Relaxed structures: Fm-3m SrSe(100) on P-4m2 InGaAs2(100) [zincblende (110)]

6 cells of SrSe(100) on 5 of InGaAs2(100), with [01-3] along [02-1]; the film is strained by +4.4% and +0.0% in the plane and −0.5% along its normal. The learned potential PET-MAD placed the film on the substrate, for up to three pairs of terminations. DFT then relaxed up to 6 Å on each side of the interface, with the rest of the substrate held and the rest of the film rigid, and the same atoms of each slab alone.

The strained slab of Fm-3m SrSe(100) alone (36 Se and 36 Sr atoms), relaxed in r2SCAN+rVV10:
72
Lattice="-8.2574 5.929 0 -4.1287 -11.8581 0 0 0 28.8" pbc="T T F"
Se -9.172 -6.772 6.63
Se -5.044 -4.796 6.63
Se -11.236 -2.819 6.63
Se -7.108 -0.843 6.63
Se -2.979 1.133 6.63
Se -9.172 3.11 6.63
Sr -6.074 -7.761 6.714
Sr -12.267 -5.785 6.714
Sr -8.139 -3.808 6.714
Sr -4.01 -1.832 6.714
Sr -10.203 0.144 6.714
Sr -6.074 2.121 6.714
Sr -9.172 -6.773 9.727
Sr -5.043 -4.796 9.727
Sr -11.236 -2.82 9.727
Sr -7.107 -0.844 9.727
Sr -2.979 1.133 9.727
Sr -9.172 3.109 9.727
Se -6.077 -7.76 9.752
Se -12.27 -5.784 9.752
Se -8.142 -3.807 9.752
Se -4.013 -1.831 9.752
Se -10.206 0.145 9.752
Se -6.077 2.122 9.752
Sr -6.078 -7.76 12.844
Se -9.175 -6.772 12.844
Sr -12.271 -5.784 12.844
Se -5.046 -4.796 12.844
Sr -8.143 -3.808 12.844
Se -11.239 -2.819 12.844
Sr -4.014 -1.831 12.844
Se -7.11 -0.843 12.844
Sr -10.207 0.145 12.844
Se -2.982 1.133 12.844
Sr -6.078 2.122 12.844
Se -9.175 3.11 12.844
Se -6.078 -7.76 15.954
Sr -9.175 -6.772 15.954
Se -12.271 -5.784 15.954
Sr -5.046 -4.796 15.954
Se -8.143 -3.808 15.954
Sr -11.239 -2.819 15.954
Se -4.014 -1.831 15.954
Sr -7.11 -0.843 15.954
Se -10.207 0.145 15.954
Sr -2.982 1.133 15.954
Se -6.078 2.122 15.954
Sr -9.175 3.11 15.954
Se -9.175 -6.77 19.047
Se -5.046 -4.794 19.047
Se -11.239 -2.818 19.047
Se -7.11 -0.841 19.047
Se -2.982 1.135 19.047
Se -9.175 3.111 19.047
Sr -6.069 -7.758 19.072
Sr -12.262 -5.782 19.072
Sr -8.133 -3.805 19.072
Sr -4.004 -1.829 19.072
Sr -10.197 0.147 19.072
Sr -6.069 2.123 19.072
Sr -9.171 -6.772 22.086
Sr -5.042 -4.795 22.086
Sr -11.235 -2.819 22.086
Sr -7.107 -0.843 22.086
Sr -2.978 1.134 22.086
Sr -9.171 3.11 22.086
Se -6.076 -7.76 22.17
Se -12.269 -5.783 22.17
Se -8.14 -3.807 22.17
Se -4.012 -1.831 22.17
Se -10.205 0.146 22.17
Se -6.076 2.122 22.17

The interface (60 As, 30 Ga, 30 In, 36 Se and 36 Sr atoms), relaxed in r2SCAN+rVV10:
192
Lattice="-8.2574 5.929 0 -4.1287 -11.8581 0 0 0 56" pbc="T T F"
As -6.199 -7.756 7.142
As -10.328 -1.828 7.142
As -6.199 -1.828 7.142
As -2.07 -1.828 7.142
As -6.199 4.101 7.142
In -8.263 -6.349 7.78
In -4.135 -6.349 7.78
In -8.263 -0.42 7.78
In -4.135 -0.42 7.78
In -8.263 5.509 7.78
Ga -6.192 -8.88 9.342
Ga -10.32 -2.951 9.342
Ga -6.192 -2.951 9.342
Ga -2.063 -2.951 9.342
Ga -6.192 2.978 9.342
As -4.128 -10.253 9.389
As -8.257 -4.324 9.389
As -4.128 -4.324 9.389
As -8.257 1.605 9.389
As -4.128 1.605 9.389
As -6.192 -7.551 11.458
In -8.256 -5.935 11.481
In -4.128 -5.935 11.481
As -10.321 -1.622 11.458
As -6.192 -1.622 11.458
As -2.064 -1.622 11.458
In -8.256 -0.006 11.481
In -4.128 -0.006 11.481
As -6.192 4.307 11.458
In -8.256 5.923 11.481
As -4.129 -10.256 13.53
Ga -6.193 -8.893 13.53
As -8.257 -4.327 13.53
As -4.129 -4.327 13.53
Ga -10.322 -2.964 13.53
Ga -6.193 -2.965 13.53
Ga -2.064 -2.965 13.53
As -8.257 1.602 13.53
As -4.129 1.602 13.53
Ga -6.193 2.965 13.53
As -6.193 -7.531 15.594
In -8.257 -5.929 15.594
In -4.129 -5.929 15.594
As -10.322 -1.602 15.594
As -6.193 -1.602 15.594
As -2.064 -1.602 15.594
In -8.257 0 15.594
In -4.129 0 15.594
In 0 0 15.594
As -6.193 4.327 15.594
As -4.129 -10.256 17.659
Ga -6.193 -8.893 17.659
As -8.257 -4.327 17.659
As -4.129 -4.327 17.659
Ga -10.322 -2.964 17.659
Ga -6.193 -2.965 17.659
Ga -2.064 -2.965 17.659
As -8.257 1.602 17.659
As -4.129 1.602 17.659
Ga -6.193 2.965 17.659
As -6.193 -7.531 19.723
In -8.257 -5.929 19.723
In -4.129 -5.929 19.723
As -10.322 -1.602 19.723
As -6.193 -1.602 19.723
As -2.064 -1.602 19.723
In -8.257 0 19.723
In -4.129 0 19.723
In 0 0 19.723
As -6.193 4.327 19.723
As -4.129 -10.256 21.787
Ga -6.193 -8.893 21.787
As -8.257 -4.327 21.787
As -4.129 -4.327 21.787
Ga -10.322 -2.964 21.787
Ga -6.193 -2.965 21.787
Ga -2.064 -2.965 21.787
As -8.257 1.602 21.787
As -4.129 1.602 21.787
Ga -6.193 2.965 21.787
As -6.193 -7.531 23.852
In -8.257 -5.929 23.852
In -4.129 -5.929 23.852
As -10.322 -1.602 23.852
As -6.193 -1.602 23.852
As -2.064 -1.602 23.852
In -8.257 0 23.852
In -4.129 0 23.852
In 0 0 23.852
As -6.193 4.327 23.852
As -4.124 -10.251 25.927
Ga -6.193 -8.89 25.9
As -4.143 -4.377 25.941
Ga -6.206 -3.007 25.864
Ga -2.081 -3.006 25.856
As -4.131 1.598 25.933
Ga -6.211 2.941 25.869
As -8.27 -4.369 25.971
Ga -10.316 -2.951 25.962
As -8.272 1.548 25.971
As -2.082 -1.534 27.839
As -6.214 -1.587 27.883
As -6.197 4.373 27.894
In -4.138 -11.821 28.027
As -6.181 -7.526 27.986
In -4.183 0.02 28.035
In -8.239 -5.898 28.138
In -4.067 -5.924 28.086
As -10.342 -1.687 28.123
In -8.318 -0.04 28.113
Ga -2.052 -3.317 29.452
Ga -6.239 2.547 29.467
Ga -6.263 -9.358 29.608
Ga -6.151 -3.327 29.564
Ga -10.399 -3.169 30.202
As -4.219 -10.491 30.266
As -8.185 -4.431 30.33
As -4.059 -4.419 30.284
As -4.235 1.421 30.308
As -8.294 1.505 30.272
Se -10.785 -2.414 32.626
Sr -9.853 0.554 33.177
Sr -12.02 -5.524 33.293
Se -6.781 -0.588 33.321
Sr -5.771 2.368 33.345
Se -8.953 3.479 33.321
Sr -5.923 -7.374 33.359
Se -8.954 -6.534 33.371
Sr -7.777 -3.545 33.361
Sr -3.75 -1.485 33.376
Se -2.631 1.503 33.437
Se -4.804 -4.484 33.509
Se -5.745 -7.46 36.419
Sr -8.921 -6.483 36.419
Se -11.969 -5.436 36.409
Se -7.924 -3.504 36.438
Sr -6.834 -0.549 36.4
Se -9.92 0.422 36.356
Sr -2.694 1.446 36.446
Se -5.818 2.413 36.435
Sr -8.899 3.419 36.399
Sr -4.745 -4.483 36.472
Sr -10.943 -2.504 36.458
Se -3.725 -1.516 36.45
Sr -5.797 -7.455 39.53
Se -8.894 -6.466 39.53
Sr -11.99 -5.478 39.53
Se -4.765 -4.49 39.53
Sr -7.861 -3.502 39.53
Se -10.958 -2.514 39.53
Sr -3.733 -1.526 39.53
Se -6.829 -0.537 39.53
Sr -9.926 0.451 39.53
Se -2.701 1.439 39.53
Sr -5.797 2.427 39.53
Se -8.894 3.415 39.53
Se -5.797 -7.455 42.64
Sr -8.894 -6.466 42.64
Se -11.99 -5.478 42.64
Sr -4.765 -4.49 42.64
Se -7.861 -3.502 42.64
Sr -10.958 -2.514 42.64
Se -3.733 -1.526 42.64
Sr -6.829 -0.537 42.64
Se -9.926 0.451 42.64
Sr -2.701 1.439 42.64
Se -5.797 2.427 42.64
Sr -8.894 3.415 42.64
Se -8.893 -6.465 45.733
Se -4.765 -4.488 45.733
Se -10.958 -2.512 45.733
Se -6.829 -0.536 45.733
Se -2.7 1.441 45.733
Se -8.894 3.417 45.733
Sr -5.787 -7.453 45.758
Sr -11.98 -5.476 45.758
Sr -7.852 -3.5 45.758
Sr -3.723 -1.524 45.758
Sr -9.916 0.453 45.758
Sr -5.787 2.429 45.758
Sr -8.89 -6.466 48.772
Sr -4.761 -4.49 48.772
Sr -10.954 -2.513 48.772
Sr -6.826 -0.537 48.772
Sr -2.697 1.439 48.772
Sr -8.89 3.416 48.772
Se -5.795 -7.454 48.856
Se -11.988 -5.478 48.856
Se -7.859 -3.501 48.856
Se -3.731 -1.525 48.856
Se -9.924 0.451 48.856
Se -5.795 2.428 48.856
